Relaxed structures from a DFT study of an O vacancy holding one H in amorphous In-Zn oxide (In:Zn = 5:1)

They can include metastable forms and reference structures, such as a clean host or a free molecule. Learned potentials proposed many of the starting structures, and made any amorphous part.

A periodic cell (HIn60O101Zn12, charge +1), relaxed in r2SCAN:
174
Lattice="13.2524 0 0 0 13.2524 0 0 0 13.2524" pbc="T T T"
O 2.058 6.761 0.007
In 10.818 6.959 0.022
O 4.282 2.313 0.147
In 6.797 9.665 0.061
O 4.703 9.884 0.235
In 7.493 6.462 0.332
Zn 4.243 11.72 0.351
O 6.381 4.709 0.517
In 10.075 11.442 0.599
O 11.322 2.842 0.668
O 6.025 12.685 0.784
O 8.808 13.202 0.762
O 1.734 4.118 0.905
Zn 9.776 4.314 1.069
O 1.549 9.279 1.266
O 6.82 8.083 1.408
O 8.384 10.481 1.438
O 3.096 12.938 1.362
O 11.708 10.203 1.463
In 10.118 1.347 1.639
In 12.976 11.992 1.715
In 4.812 1.024 1.751
In 1.677 2.183 1.751
In 12.698 4.56 1.822
In 2.359 5.91 1.87
In 12.99 8.273 1.851
O 10.983 7.609 2.002
O 8.428 5.706 2.143
O 11.043 12.746 2.074
O 8.798 2.945 2.156
In 6.985 4.106 2.412
O 0.58 0.557 2.5
O 3.51 7.621 2.496
In 7.246 12.001 2.467
O 0.419 6.312 2.636
Zn 10.274 9.473 2.667
O 10.889 4.705 2.885
O 5.986 2.357 3.007
O 3.242 1.814 3.093
O 0.389 3.248 3.119
Zn 7.391 8.609 3.077
In 2.302 9.341 3.287
O 0.908 11.314 3.269
In 2.454 12.8 3.365
In 9.955 6.519 3.504
O 5.543 12.967 3.513
O 8.369 0.029 3.63
O 10.904 1.657 3.727
O 3.016 4.994 3.71
O 3.479 10.943 3.812
O 0.158 8.926 3.875
O 5.796 4.86 4.013
O 9.163 8.425 3.979
O 6.836 10.393 3.958
In 9.741 3.351 4.091
In 12.984 1.441 4.221
In 4.33 3.251 4.225
In 4.47 6.8 4.157
O 10.769 10.633 4.216
In 10.275 12.78 4.257
Zn 1.228 4.422 4.418
O 6.479 7.488 4.48
In 6.8 1.08 4.678
In 12.825 10.87 4.821
In 5.188 11.331 4.914
O 1.722 0.617 5.139
O 9.039 5.26 5.064
O 11.394 7.165 5.193
O 2.588 8.068 5.195
O 12.238 12.944 5.215
O 8.319 2.462 5.345
In 0.292 7.619 5.429
Zn 7.036 9.051 5.522
In 6.982 5.653 5.613
O 0.208 2.973 5.662
In 10.407 9.081 5.76
O 5.14 1.88 5.871
O 1.036 5.699 5.985
O 3.268 3.786 6.138
O 4.862 6.227 6.218
O 1.222 10.555 6.16
O 6.439 12.668 6.215
O 9.649 12.817 6.277
O 5.255 9.456 6.387
O 3.804 11.768 6.537
In 1.936 2.255 6.594
O 8.535 9.671 6.647
In 10.419 5.721 6.678
In 3.098 9.577 6.729
In 1.839 12.478 6.693
H 0.428 5.454 6.785
O 11.716 10.516 6.753
In 2.945 6.008 6.91
In 8.122 11.739 6.973
O 7.524 6.924 7.237
In 8.849 2.794 7.296
In 12.124 3.384 7.253
O 6.809 4.15 7.265
In 11.455 12.856 7.302
In 4.855 0.166 7.495
In 4.901 3.368 7.472
O 0.242 8.184 7.468
O 10.543 7.598 7.685
In 5.544 7.769 7.704
O 10.972 1.755 7.766
O 2.735 0.803 7.855
O 3.367 7.797 7.983
O 0.198 12.642 8.022
O 12.915 5.217 8.081
In 0.086 10.247 8.095
O 9.42 4.591 8.338
O 0.674 2.711 8.351
In 8.692 8.318 8.408
O 3.134 4.797 8.638
O 2.157 10.159 8.695
O 8.484 1.561 8.831
O 5.295 1.852 8.837
In 12.4 7.128 8.861
O 7.723 11.792 8.945
In 7.361 5.318 8.996
O 6.765 8.904 9.12
O 5.589 6.371 9.311
O 10.898 12.505 9.336
In 1.211 4.505 9.4
O 4.696 12.422 9.405
In 1.063 0.967 9.472
In 6.138 10.844 9.827
In 10.337 1.374 9.901
Zn 7.064 2.136 9.87
In 2.519 8.337 9.878
O 8.68 6.662 9.981
O 1.036 6.764 10.026
O 9.527 9.488 9.989
O 12.675 10.062 10.086
Zn 4.083 5.624 10.245
O 4.483 9.726 10.251
In 2.986 11.225 10.411
In 9.253 11.592 10.366
O 2.577 1.928 10.599
O 7.126 3.946 10.617
In 9.975 5.137 10.629
Zn 5.546 7.99 10.631
O 1.287 12.485 10.591
In 4.348 0.888 10.661
O 11.488 6.778 10.722
O 12.428 1.065 10.75
O 10.848 3.295 10.8
In 12.47 12.124 10.9
O 9.068 0.258 11.227
O 3.794 7.32 11.23
Zn 8.507 8.195 11.169
In 11.255 9.131 11.271
O 0.704 4.185 11.376
O 6.219 1.404 11.521
O 4.059 4.256 11.478
O 2.107 9.585 11.621
O 7.273 11.11 11.721
O 10.794 11.207 11.917
In 0.431 6.358 12.027
O 3.596 12.583 11.952
In 12.458 2.729 12.114
O 6.85 7.896 12.054
In 2.514 3.217 12.326
In 5.772 3.458 12.258
In 7.411 13.189 12.466
O 9.722 8.555 12.629
Zn 1.783 13.172 12.583
O 9.336 5.497 12.757
O 12.7 8.258 12.767
Zn 0.643 9.939 12.81
O 1.041 1.715 13.014
O 0.261 11.859 12.963
In 3.241 8.457 13.095
O 12.236 5.429 13.248

A periodic cell (HIn60O101Zn12, charge +1), relaxed in HSE06:
174
Lattice="13.2524 0 0 0 13.2524 0 0 0 13.2524" pbc="T T T"
O 12.265 5.458 0.013
O 2.073 6.781 0.041
In 10.841 6.975 0.005
In 6.783 9.657 0.049
O 4.301 2.299 0.129
O 4.696 9.871 0.244
In 7.505 6.457 0.331
Zn 4.26 11.726 0.353
O 6.431 4.684 0.496
In 10.052 11.463 0.606
O 8.866 0.01 0.705
O 11.337 2.856 0.665
O 6.037 12.716 0.788
O 1.789 4.111 0.905
Zn 9.771 4.329 1.076
O 1.546 9.261 1.299
O 6.864 8.082 1.393
O 11.674 10.231 1.436
O 8.308 10.552 1.369
O 3.12 12.938 1.382
In 10.144 1.367 1.643
In 4.81 1.031 1.743
In 12.952 11.998 1.724
In 1.674 2.194 1.754
In 12.686 4.561 1.823
In 2.388 5.887 1.878
In 13.038 8.214 1.868
O 11.04 7.581 1.996
O 8.437 5.7 2.14
O 11.037 12.762 2.091
O 8.818 2.951 2.176
In 6.999 4.1 2.401
O 0.583 0.565 2.5
In 7.215 11.991 2.48
O 0.455 6.267 2.644
O 3.508 7.585 2.553
Zn 10.382 9.456 2.698
O 10.895 4.714 2.897
O 6.001 2.357 2.981
O 3.248 1.831 3.073
O 0.378 3.252 3.103
Zn 7.407 8.613 3.073
In 2.299 9.335 3.315
O 0.876 11.327 3.275
In 2.43 12.798 3.35
In 9.968 6.526 3.5
O 5.557 12.962 3.517
O 8.373 13.247 3.628
O 10.918 1.672 3.734
O 3.032 4.959 3.725
O 3.457 10.959 3.809
O 9.199 8.435 3.939
O 0.139 8.921 3.878
O 5.82 4.851 4.011
O 6.805 10.383 3.957
In 9.755 3.361 4.1
In 12.997 1.446 4.221
In 4.346 3.242 4.202
In 4.504 6.768 4.152
O 10.787 10.644 4.239
In 10.284 12.789 4.263
Zn 1.214 4.453 4.396
O 6.495 7.483 4.473
In 6.829 1.072 4.652
In 12.824 10.881 4.839
In 5.167 11.335 4.904
O 1.734 0.626 5.133
O 9.043 5.28 5.055
O 11.404 7.194 5.207
O 2.528 8.151 5.201
O 12.238 12.962 5.222
O 8.357 2.445 5.356
In 0.31 7.666 5.475
Zn 7.005 9.057 5.529
In 6.997 5.676 5.608
O 0.256 2.982 5.65
O 5.174 1.865 5.776
In 10.41 9.085 5.771
O 1.07 5.728 5.997
O 3.337 3.76 6.209
O 4.84 6.255 6.192
O 1.204 10.577 6.186
O 6.426 12.645 6.222
O 9.658 12.783 6.279
O 5.232 9.451 6.395
O 3.783 11.752 6.534
In 1.954 2.268 6.614
O 8.534 9.665 6.637
In 10.436 5.711 6.664
In 3.079 9.577 6.744
In 1.825 12.494 6.676
H 0.456 5.475 6.765
O 11.719 10.513 6.76
In 2.976 5.952 6.961
In 8.118 11.729 6.965
In 12.133 3.397 7.204
O 6.831 4.173 7.237
O 7.487 6.942 7.234
In 8.916 2.811 7.292
In 11.455 12.873 7.306
In 5.024 3.245 7.378
In 4.848 0.082 7.521
O 0.203 8.203 7.504
O 10.512 7.577 7.683
In 5.522 7.771 7.708
O 2.741 0.793 7.837
O 10.998 1.767 7.763
O 3.35 7.792 7.976
O 0.198 12.658 8.013
O 12.885 5.225 8.091
In 0.074 10.264 8.112
O 9.401 4.61 8.341
O 0.671 2.706 8.35
In 8.673 8.308 8.406
O 3.012 4.854 8.71
O 2.14 10.14 8.712
O 8.511 1.595 8.815
O 5.316 1.782 8.789
In 12.367 7.127 8.87
O 7.71 11.755 8.929
In 7.341 5.31 8.995
O 6.75 8.894 9.118
O 5.566 6.357 9.296
O 10.898 12.524 9.335
In 1.124 4.517 9.416
O 4.685 12.391 9.426
In 1.068 0.964 9.469
In 6.137 10.822 9.846
In 10.338 1.383 9.9
Zn 7.075 2.101 9.869
In 2.495 8.321 9.869
O 8.649 6.646 9.98
O 9.512 9.49 9.981
O 0.98 6.798 10.066
O 12.642 10.097 10.093
Zn 4.055 5.61 10.244
O 4.476 9.724 10.267
In 9.248 11.599 10.34
In 2.966 11.202 10.424
O 2.594 1.88 10.617
O 7.072 3.924 10.585
In 9.976 5.15 10.614
Zn 5.535 7.969 10.628
O 1.269 12.482 10.583
In 4.355 0.848 10.676
O 11.44 6.795 10.71
O 12.424 1.073 10.761
O 10.832 3.303 10.813
In 12.454 12.138 10.911
O 9.024 0.258 11.171
O 3.767 7.324 11.22
Zn 8.509 8.182 11.167
In 11.238 9.16 11.273
O 0.697 4.177 11.393
O 6.21 1.382 11.511
O 4.051 4.27 11.513
O 2.085 9.577 11.624
O 7.245 11.116 11.716
O 10.769 11.231 11.916
O 3.574 12.557 11.954
In 12.453 2.733 12.11
In 0.463 6.37 12.059
O 6.847 7.891 12.054
In 5.763 3.452 12.244
In 2.526 3.198 12.323
In 7.422 13.184 12.467
O 9.733 8.551 12.617
Zn 1.766 13.177 12.568
O 9.354 5.52 12.758
O 12.7 8.258 12.769
Zn 0.634 9.938 12.839
O 1.044 1.727 13.022
O 0.252 11.861 12.981
In 3.24 8.469 13.058

A periodic cell (HIn60O101Zn12, charge +1), relaxed in r2SCAN:
174
Lattice="13.2524 0 0 0 13.2524 0 0 0 13.2524" pbc="T T T"
O 12.23 5.374 0.047
In 10.855 6.938 0.074
In 6.763 9.671 0.052
O 4.23 2.396 0.215
O 4.686 9.906 0.244
In 7.518 6.456 0.302
Zn 4.206 11.733 0.344
O 6.361 4.717 0.449
In 10.037 11.398 0.592
O 11.282 2.802 0.686
O 5.961 12.723 0.773
O 8.73 13.16 0.784
Zn 9.794 4.284 1.044
O 1.627 4.08 1.05
O 1.522 9.233 1.288
O 3.02 12.953 1.35
O 6.798 8.05 1.376
O 8.333 10.456 1.405
O 11.683 10.145 1.466
In 10.077 1.292 1.635
In 12.935 11.943 1.725
In 4.756 1.007 1.781
In 2.374 5.927 1.833
In 1.571 2.137 1.901
In 12.71 4.537 1.903
In 12.995 8.248 1.909
O 8.766 2.916 2.111
O 8.434 5.673 2.125
O 11.004 7.551 2.058
O 10.999 12.695 2.054
O 3.556 7.636 2.328
In 6.961 4.09 2.352
In 7.234 12.017 2.432
O 0.481 0.515 2.593
O 0.446 6.278 2.697
Zn 10.281 9.424 2.686
O 10.868 4.654 2.909
O 5.962 2.349 2.964
Zn 7.371 8.609 3.036
O 3.221 1.796 3.126
O 0.396 3.268 3.314
In 2.316 9.337 3.299
O 0.872 11.236 3.265
In 2.385 12.774 3.387
In 9.925 6.469 3.542
O 5.541 12.979 3.495
O 3.152 5.039 3.603
O 10.863 1.61 3.725
O 3.49 10.991 3.712
O 8.363 13.245 3.654
O 6.784 10.395 3.886
O 5.875 4.827 4.003
O 9.128 8.401 3.96
O 0.158 8.815 3.968
In 9.68 3.291 4.052
In 4.455 6.882 4.13
In 4.347 3.271 4.203
O 10.757 10.605 4.208
In 12.915 1.423 4.345
In 10.266 12.737 4.285
Zn 1.337 4.582 4.374
O 6.48 7.5 4.469
In 6.777 1.073 4.661
In 12.829 10.771 4.851
In 5.157 11.343 4.886
O 2.886 8.174 5.037
O 1.681 0.605 5.158
O 9.106 5.165 5.161
O 11.25 7.103 5.212
O 12.228 12.866 5.249
O 8.283 2.437 5.33
In 0.102 7.368 5.424
Zn 7.016 9.108 5.466
In 6.976 5.651 5.594
In 10.341 9.103 5.775
O 5.141 1.896 5.865
O 13.223 2.807 5.882
O 1.168 5.7 5.897
O 3.245 3.77 6.05
O 1.266 10.481 6.136
O 4.887 6.211 6.205
O 6.4 12.688 6.2
O 9.678 12.827 6.323
O 5.276 9.523 6.393
O 3.753 11.81 6.487
In 1.869 2.317 6.57
O 8.465 9.772 6.602
In 3.113 9.552 6.711
O 11.717 10.441 6.732
In 1.76 12.45 6.707
In 2.937 5.941 6.909
In 10.165 5.974 6.858
In 8.087 11.818 6.99
O 7.62 6.931 7.2
In 8.748 2.799 7.299
O 6.821 4.16 7.25
In 11.496 12.765 7.329
In 4.765 0.202 7.43
In 4.901 3.415 7.445
O 0.263 8.068 7.439
In 5.561 7.782 7.627
O 10.738 1.964 7.735
In 12.318 3.252 7.707
O 11.959 5.265 7.709
O 10.469 7.867 7.656
O 2.601 0.825 7.853
O 3.394 7.756 7.955
In 0.085 10.105 8.092
O 0.171 12.269 8.057
H 12.93 1.27 8.168
O 9.334 4.608 8.317
O 1.029 3.234 8.415
In 8.645 8.484 8.408
O 3.623 4.788 8.585
O 2.165 10.047 8.723
O 5.177 1.842 8.806
In 12.663 6.845 8.82
O 8.364 1.634 8.899
In 7.399 5.365 8.965
O 6.73 9.03 9.031
O 7.719 11.868 8.971
O 5.755 6.559 9.335
O 4.595 12.431 9.344
O 10.851 12.573 9.346
In 0.97 1.053 9.436
In 6.093 10.944 9.8
In 10.251 1.405 9.896
Zn 6.896 2.193 9.852
In 2.077 4.215 9.861
In 2.625 8.258 9.904
O 1.25 6.506 9.961
O 8.764 6.685 9.961
O 9.513 9.541 10.038
O 12.703 10.089 10.128
O 4.483 9.784 10.281
Zn 4.464 5.678 10.356
In 2.896 11.201 10.41
In 9.224 11.631 10.416
O 6.736 4.035 10.521
In 4.244 0.871 10.591
O 2.503 2.049 10.592
In 10.098 5.206 10.571
Zn 5.614 8.154 10.62
O 1.279 12.588 10.601
O 10.877 3.336 10.738
O 11.673 6.726 10.664
O 12.345 1.075 10.838
In 12.468 12.142 10.89
Zn 8.569 8.187 11.176
O 9.031 0.305 11.275
O 3.933 7.336 11.302
In 11.293 9.126 11.252
O 3.783 4.29 11.419
O 6.093 1.435 11.521
O 0.722 4.127 11.486
O 2.119 9.512 11.635
O 7.23 11.157 11.714
O 10.789 11.222 11.923
O 3.563 12.595 11.932
In 0.411 6.275 11.984
O 6.908 7.93 12.034
In 12.421 2.735 12.149
In 5.609 3.477 12.243
In 7.343 13.229 12.462
In 2.435 3.142 12.56
O 9.797 8.526 12.62
O 9.362 5.5 12.728
Zn 1.755 13.124 12.657
O 12.708 8.191 12.77
Zn 0.64 9.871 12.807
O 0.261 11.794 12.978
O 1 1.654 13.129
O 2.05 6.695 13.199
In 3.262 8.409 13.177

A periodic cell (HIn60O101Zn12, charge +1), relaxed in HSE06:
174
Lattice="13.2524 0 0 0 13.2524 0 0 0 13.2524" pbc="T T T"
O 12.315 5.392 0.031
In 10.921 6.935 0.043
In 6.765 9.643 0.023
O 4.295 2.398 0.188
O 4.692 9.893 0.244
In 7.559 6.446 0.293
Zn 4.243 11.735 0.329
O 6.416 4.698 0.421
In 10 11.437 0.599
O 11.365 2.868 0.724
O 8.798 13.241 0.725
O 5.972 12.738 0.788
O 1.671 4.093 1.053
Zn 9.802 4.309 1.064
O 6.861 8.046 1.349
O 1.48 9.209 1.321
O 3.041 12.964 1.324
O 8.262 10.532 1.35
O 11.628 10.156 1.467
In 10.143 1.33 1.593
In 12.887 11.927 1.746
In 4.772 1.028 1.77
In 2.432 5.949 1.795
In 1.565 2.179 1.923
In 12.703 4.513 1.887
O 11.056 7.51 2.04
In 13.01 8.209 1.96
O 8.794 2.919 2.107
O 8.455 5.664 2.112
O 10.981 12.704 2.076
In 6.984 4.079 2.33
O 3.544 7.673 2.349
O 0.467 0.539 2.545
In 7.173 11.983 2.466
O 0.504 6.22 2.699
Zn 10.311 9.408 2.701
O 5.998 2.333 2.949
O 10.888 4.665 2.924
Zn 7.339 8.572 3.05
O 3.252 1.858 3.071
In 2.302 9.369 3.293
O 0.828 11.261 3.285
In 2.359 12.783 3.312
O 0.411 3.3 3.36
In 9.936 6.471 3.534
O 5.522 12.983 3.498
O 3.225 5.089 3.559
O 10.848 1.62 3.694
O 3.451 11.032 3.693
O 8.323 13.181 3.673
O 9.133 8.393 3.913
O 6.701 10.366 3.883
In 9.677 3.305 4.039
O 5.952 4.765 4.013
O 0.147 8.82 3.998
In 4.389 3.294 4.17
Zn 1.346 4.798 4.215
In 4.388 6.952 4.179
O 10.744 10.597 4.243
In 12.884 1.408 4.305
In 10.242 12.746 4.271
O 6.428 7.494 4.471
In 6.788 1.068 4.656
In 12.797 10.785 4.878
In 5.108 11.357 4.874
O 1.707 0.64 5.046
O 2.875 8.287 5.027
O 9.103 5.182 5.135
O 11.256 7.119 5.201
O 12.193 12.865 5.223
O 8.361 2.387 5.353
In 0.073 7.427 5.506
Zn 6.923 9.107 5.487
In 6.953 5.652 5.598
O 5.166 1.866 5.847
O 1.208 5.78 5.834
In 10.309 9.125 5.784
O 13.108 2.55 6.004
O 3.319 3.762 6.004
O 4.815 6.217 6.188
O 1.216 10.533 6.195
O 6.379 12.662 6.187
O 9.641 12.85 6.305
In 1.857 2.396 6.431
O 5.214 9.505 6.447
O 3.73 11.826 6.475
O 8.415 9.781 6.565
In 1.76 12.507 6.571
In 10.185 5.968 6.826
In 3.067 9.553 6.75
O 11.703 10.508 6.773
In 2.91 5.82 6.975
In 8.07 11.813 6.959
O 6.816 4.156 7.227
O 7.522 6.938 7.193
In 8.874 2.74 7.297
In 11.438 12.871 7.325
In 4.771 0.184 7.415
In 4.944 3.357 7.42
O 0.165 8.138 7.483
In 5.488 7.734 7.645
O 10.347 7.883 7.562
O 2.581 0.897 7.739
O 11.96 5.282 7.714
O 10.899 1.859 7.836
In 12.383 3.278 7.817
O 3.32 7.715 7.961
O 0.191 12.563 7.973
O 1.165 3.626 8.081
In 0.045 10.204 8.127
O 9.346 4.579 8.218
In 8.569 8.479 8.367
O 3.688 4.708 8.604
O 2.115 10.075 8.738
O 5.22 1.787 8.783
In 12.722 6.811 8.848
O 8.459 1.643 8.906
In 7.391 5.318 8.938
O 7.697 11.791 8.928
O 6.683 8.996 9.038
In 1.127 0.827 9.326
H 13.023 1.942 9.342
O 5.744 6.51 9.344
O 4.568 12.409 9.326
O 10.875 12.551 9.348
Zn 6.95 2.131 9.839
In 2.164 3.922 9.805
In 6.067 10.911 9.785
O 8.762 6.609 9.92
In 2.605 8.28 9.907
In 10.266 1.355 10.014
O 1.226 6.625 10.008
O 9.488 9.497 9.999
O 12.658 10.152 10.136
Zn 4.383 5.686 10.342
O 4.445 9.766 10.254
In 2.88 11.18 10.443
In 9.219 11.584 10.357
O 2.564 1.935 10.537
O 6.829 3.973 10.509
In 4.324 0.822 10.606
In 10.12 5.201 10.581
O 11.649 6.734 10.635
Zn 5.613 8.116 10.615
O 1.211 12.525 10.642
O 10.959 3.364 10.694
In 12.392 12.15 11.031
Zn 8.575 8.113 11.134
O 8.897 0.215 11.18
In 11.273 9.104 11.216
O 3.918 7.343 11.289
O 11.905 0.902 11.36
O 0.807 4.081 11.432
O 3.827 4.212 11.382
O 6.125 1.405 11.518
O 2.115 9.522 11.659
O 7.151 11.122 11.698
O 10.71 11.157 11.937
O 3.552 12.577 11.92
In 0.476 6.257 11.968
O 6.92 7.898 12.023
In 12.46 2.722 12.145
In 5.672 3.465 12.206
In 7.343 13.174 12.475
In 2.495 3.15 12.587
O 9.803 8.453 12.572
O 9.413 5.497 12.73
O 12.713 8.186 12.737
Zn 1.762 13.116 12.717
Zn 0.617 9.845 12.829
O 0.265 11.774 13.033
O 1.069 1.684 13.126
O 2.095 6.71 13.188
In 3.27 8.428 13.151
